Relaxed surfaces of GdInGe4Te15Bi6 (P3)

Miller indices refer to the conventional cell with roughly a = 7.5 Å, c = 17.6 Å. A slab's termination, or an adsorbate's site, needn't be the most stable one. Unless it was free, the lattice is the bulk crystal's, which may come from another functional.

A (0001) slab (6 Bi, 1 Gd, 4 Ge, 1 In and 15 Te atoms, net moment 7 μB), relaxed in r2SCAN+rVV10 with the first 9 atoms held:
27
Lattice="7.5572 0 0 -3.7786 6.5447 0 0 0 29.9846" pbc="T T F"
Ge 2.446 0.058 13.14
Ge 6.283 2.089 13.14
Ge 2.606 4.397 13.14
Te 5.061 0.105 14.845
Te 1.339 2.109 14.845
Te 4.935 4.33 14.845
Ge 3.779 2.182 16.637
Gd 0 0 16.671
In 0 4.363 16.65
Te -1.255 2.184 7.69
Te 2.514 4.365 7.69
Te -1.259 6.54 7.69
Bi 1.243 2.234 9.407
Bi -2.466 4.351 9.407
Bi 1.222 6.505 9.407
Te 0 0 11.53
Te 3.779 2.182 11.538
Te 0 4.363 11.45
Te 2.522 0.092 18.454
Te 6.217 2.138 18.454
Te 2.597 4.315 18.454
Bi 1.235 2.173 20.551
Bi -2.514 4.389 20.551
Bi 1.279 6.528 20.551
Te 3.779 2.182 22.227
Te 0 0 22.272
Te 0 4.363 22.298
